Relaxed crystal structures

GeTeO5 (C2/c), relaxed in r2SCAN:
{"group": "C2/c", "cell": {"a": 6.561, "b": 8.595, "c": 7.128, "beta": 114.13}, "sites": [["Te", "4b", 0, 0.5, 0], ["Ge", "4e", 0, 0.1858, 0.25], ["O", "4e", 0, 0.584, 0.25], ["O", "8f", 0.2008, 0.0698, 0.4342], ["O", "8f", 0.1197, 0.3043, 0.1216]]}

GeTeO5 (C2/c), relaxed in HSEsol:
{"group": "C2/c", "cell": {"a": 6.532, "b": 8.55, "c": 7.078, "beta": 114.26}, "sites": [["Te", "4b", 0, 0.5, 0], ["Ge", "4e", 0, 0.1862, 0.25], ["O", "4e", 0, 0.5815, 0.25], ["O", "8f", 0.2023, 0.0699, 0.432], ["O", "8f", 0.1172, 0.3048, 0.1204]]}
